Relaxed point defects in ZrTi3O8 (Cmmm)

Each is one defect in a periodic cell, named by the atoms that it adds and removes. Nearby atoms may have rearranged, and its site needn't be the most stable one. Unless it was free, the lattice is the bulk crystal's, which may come from another functional.

One O vacancy (O63Ti24Zr8, net moment 2 μB), relaxed in r2SCAN+U:
95
Lattice="6.6232 -6.5629 -6.0934 0 13.1258 0 13.2463 0 0" pbc="T T T"
Zr 16.531 -3.274 -6.093
O 18.619 -3.295 -6.08
Zr 6.701 0 -6.084
Zr 16.531 3.274 -6.093
O 18.619 3.295 -6.08
Zr 6.694 6.563 -6.08
O 8.74 6.563 -6.053
O 15.342 6.563 -6.091
O 17.86 0 -6.038
O 17.822 6.563 -6.023
Ti 10.156 6.563 -4.735
Ti 16.543 6.563 -4.653
O 9.876 -4.637 -4.48
O 16.525 -4.604 -4.487
Ti 6.605 -3.277 -4.536
Ti 13.214 -3.276 -4.531
O 9.935 -1.994 -4.474
O 16.542 -1.986 -4.468
O 6.623 -1.321 -4.486
O 13.243 -1.317 -4.5
Ti 9.959 0 -4.45
O 6.623 1.321 -4.486
O 13.243 1.317 -4.5
O 9.935 1.994 -4.474
O 16.542 1.986 -4.468
Ti 6.605 3.277 -4.536
Ti 13.214 3.276 -4.531
O 9.876 4.637 -4.48
O 16.525 4.604 -4.487
O 13.197 5.256 -4.488
O 13.197 7.87 -4.488
Ti 16.533 0 -4.432
O 6.675 5.271 -4.431
O 6.675 7.855 -4.431
O 7.9 -3.266 -3.047
O 4.653 0 -3.047
Ti 6.616 0 -3.047
O 8.6 0 -3.047
O 11.297 0 -3.047
Ti 13.229 0 -3.047
O 15.187 0 -3.047
O 5.322 3.305 -3.047
O 7.9 3.266 -3.047
Ti 9.889 3.292 -3.047
O 11.938 3.288 -3.047
O 14.505 3.292 -3.047
Ti 16.527 3.294 -3.047
O 4.518 6.563 -3.047
Ti 6.292 6.563 -3.047
O 11.031 6.563 -3.047
Ti 13.375 6.563 -3.047
O 15.206 6.563 -3.047
O 5.322 9.821 -3.047
Ti 9.889 9.834 -3.047
O 11.938 9.838 -3.047
O 14.505 9.833 -3.047
Ti 16.527 9.832 -3.047
Ti 3.287 0 -1.661
O 6.675 5.271 -1.663
O 6.675 7.855 -1.663
O 6.623 -1.321 -1.608
O 13.243 -1.317 -1.593
Ti 9.959 0 -1.643
O 6.623 1.321 -1.608
O 13.243 1.317 -1.593
O 3.296 1.986 -1.625
O 9.935 1.994 -1.62
Ti 6.605 3.277 -1.557
Ti 13.214 3.276 -1.562
O 3.279 4.604 -1.607
O 9.876 4.637 -1.613
O 13.197 5.256 -1.605
O 13.197 7.87 -1.605
O 3.279 8.522 -1.607
O 9.876 8.489 -1.613
Ti 6.605 9.849 -1.557
Ti 13.214 9.85 -1.562
O 3.296 11.14 -1.625
O 9.935 11.132 -1.62
Ti 3.297 6.563 -1.441
Ti 10.156 6.563 -1.359
O 4.614 0 -0.056
O 4.576 6.563 -0.07
Zr 6.701 0 -0.009
O 1.206 3.29 0
Zr 3.284 3.274 -0.001
O 5.373 3.295 -0.014
O 7.829 3.273 0
O 2.096 6.563 -0.003
Zr 6.694 6.563 -0.013
O 8.74 6.563 -0.04
O 1.206 9.836 0
O 5.373 9.831 -0.014
Zr 3.284 9.852 -0.001
O 7.829 9.853 0
